Relaxed point defects in CoIrGa2 (Fm-3m)

Each is one defect in a periodic cell, named by the atoms that it adds and removes. Nearby atoms may have rearranged, and its site needn't be the most stable one. Unless it was free, the lattice is the bulk crystal's, which may come from another functional.

One interstitial H atom (Co8Ga16HIr8, net moment 0.2 μB), relaxed in r2SCAN with the lattice free:
33
Lattice="5.9646 5.941 0 0.0001 -5.941 -5.9526 -0.0001 5.941 -5.9526" pbc="T T T"
Ga 1.505 1.456 -10.409
Ga 4.451 4.387 -10.367
Ir 5.934 5.914 -8.952
Co 2.973 -0.027 -8.898
Ir 2.945 2.944 -8.919
Co 2.973 5.914 -8.94
Co 5.961 8.885 -8.919
Ga 4.451 1.501 -7.472
Ga 1.444 -1.525 -7.445
Ga 1.444 1.471 -7.445
Ga 1.505 4.431 -7.43
Ga 4.469 4.425 -7.432
Ga 4.469 7.403 -7.432
Co 2.97 -2.972 -5.943
Ir 2.859 -0.027 -5.943
H 4.504 -0.027 -5.943
Co 2.97 2.918 -5.943
Ir 5.938 2.908 -5.943
Co 0.164 5.914 -5.943
Ir 3.03 5.914 -5.943
Co 5.955 5.914 -5.943
Ir 5.938 8.92 -5.943
Ga 1.505 4.431 -4.456
Ga 4.469 4.425 -4.454
Ga 4.469 7.403 -4.454
Ga 1.444 -1.525 -4.441
Ga 1.444 1.471 -4.441
Ga 4.451 1.501 -4.414
Ir 2.945 2.944 -2.967
Co 5.961 8.885 -2.967
Ir 5.934 5.914 -2.934
Ga 1.505 1.456 -1.478
Ga 4.451 4.387 -1.519
